Relaxed surfaces of Fe4SiCo3 (R-3m)

Miller indices refer to the conventional cell with roughly a = 8.0 Å, c = 4.9 Å. A slab's termination, or an adsorbate's site, needn't be the most stable one. Unless it was free, the lattice is the bulk crystal's, which may come from another functional.

A (11-20) slab (9 Co, 12 Fe and 3 Si atoms, net moment 46.8 μB), relaxed in r2SCAN with the first 8 atoms held:
24
Lattice="4.8775 0 0 -1.6258 4.598 0 0 0 24.095" pbc="T T F"
Fe 0 0 11.052
Si 2.439 0 11.052
Fe -0.813 2.299 11.052
Co 1.626 2.299 11.052
Fe 0.813 1.15 13.043
Co 3.252 1.15 13.043
Co 0 3.449 13.043
Fe 2.439 3.449 13.043
Fe 1.626 2.299 7.017
Co 0 0 7.118
Fe 2.439 0 7.076
Si -0.813 2.299 7.092
Fe 0.805 1.154 9.044
Fe 2.447 3.444 9.044
Co 3.236 1.147 9.066
Co 0.016 3.451 9.066
Co 0 0 15.033
Fe 2.439 0 15.048
Si -0.813 2.299 15.006
Fe 1.626 2.299 15.052
Co 3.258 1.158 16.933
Co -0.006 3.44 16.933
Fe 0.814 1.15 17.048
Fe 2.438 3.448 17.048

A (10-11) slab (9 Co, 12 Fe and 3 Si atoms, net moment 46.5 μB), relaxed in r2SCAN with the first 8 atoms held:
24
Lattice="4.877 0 0 -1.6255 4.5981 0 0 0 24.0958" pbc="T T F"
Fe 0.813 1.15 11.052
Co 3.252 1.15 11.052
Co 0 3.449 11.052
Si 2.439 3.449 11.052
Fe 0 0.001 13.043
Fe 2.439 0.001 13.043
Fe -0.812 2.3 13.043
Co 1.626 2.3 13.043
Si 0.812 1.148 7.112
Co 3.255 1.131 7.108
Co -0.019 3.446 7.108
Fe 2.423 3.427 7.064
Fe 2.431 0.005 9.039
Fe -0.806 2.293 9.039
Fe 1.635 2.313 9.065
Co 3.245 4.589 9.07
Si 0.81 1.145 15.002
Co 3.238 1.167 15.046
Co 0.021 3.442 15.046
Fe 2.443 3.454 15.052
Co 0.023 0.032 16.929
Fe 2.453 0.019 17.031
Fe -0.799 2.319 17.031
Fe 1.638 2.316 17.117

A (21-31) slab (15 Co, 20 Fe and 5 Si atoms, net moment 79.4 μB), relaxed in r2SCAN with the first 16 atoms held:
40
Lattice="4.877 0 0 0.0005 7.9646 0 0 0 24.4858" pbc="T T F"
Fe 0 0 10.519
Fe 2.438 0 10.519
Co 0 3.982 10.519
Fe 2.439 3.982 10.519
Si 0.813 1.991 11.668
Co 3.251 1.991 11.668
Fe 0.813 5.974 11.668
Co 3.252 5.974 11.668
Co 1.626 0 12.818
Fe 4.064 0 12.818
Fe 1.626 3.983 12.818
Fe 4.064 3.983 12.818
Co 0 1.991 13.967
Fe 2.439 1.991 13.967
Co 0 5.974 13.967
Si 2.439 5.974 13.967
Fe 2.322 5.991 7.077
Si 2.286 1.911 7.197
Co 4.715 2.001 7.17
Co 4.783 5.943 7.288
Fe 0.884 3.955 8.145
Fe 3.312 3.983 8.1
Fe 0.816 0.006 8.162
Co 3.256 7.941 8.192
Co 1.614 1.992 9.422
Fe 4.058 1.995 9.38
Co 1.641 5.957 9.356
Si 4.077 5.989 9.452
Fe 0.829 4.003 15.116
Co 3.265 3.99 15.117
Fe 0.824 7.955 15.11
Fe 3.251 7.962 15.134
Co 1.61 2.005 16.295
Si 4.049 1.984 16.276
Co 1.617 5.978 16.327
Fe 4.052 5.979 16.344
Co 0.106 0.019 17.285
Fe 0.132 3.957 17.347
Fe 2.548 0.029 17.375
Fe 2.616 3.967 17.375

A (01-12) slab (15 Co, 20 Fe and 5 Si atoms, net moment 79.1 μB), relaxed in r2SCAN with the first 16 atoms held:
40
Lattice="4.877 0 0 0 7.964 0 0 0 24.4866" pbc="T T F"
Fe 0 0 10.519
Fe 2.438 0 10.519
Co 0 3.982 10.519
Si 2.438 3.982 10.519
Co 1.626 1.991 11.668
Fe 4.064 1.991 11.668
Co 1.626 5.973 11.668
Fe 4.064 5.973 11.668
Si 0.813 0 12.818
Co 3.251 0 12.818
Fe 0.813 3.982 12.818
Fe 3.251 3.982 12.818
Co 0 1.991 13.968
Fe 2.439 1.991 13.968
Co 0 5.973 13.968
Fe 2.439 5.973 13.968
Fe 2.538 1.936 7.093
Fe 2.538 6.028 7.093
Co 0.08 1.967 7.21
Co 0.08 5.997 7.21
Fe 1.584 3.982 8.095
Fe 4.016 3.982 8.133
Co 1.613 0 8.196
Si 4.06 0 8.214
Fe 0.814 2.004 9.378
Co 3.237 1.999 9.364
Fe 0.814 5.96 9.378
Co 3.237 5.965 9.364
Si 4.066 3.982 15.038
Fe 1.611 0 15.069
Fe 4.066 0 15.131
Co 1.61 3.982 15.129
Fe 0.852 1.971 16.342
Co 3.292 2.037 16.283
Co 3.292 5.927 16.283
Fe 0.852 5.993 16.342
Si 2.394 0 17.252
Co 4.809 0 17.353
Fe 2.318 3.982 17.351
Fe 4.765 3.982 17.433
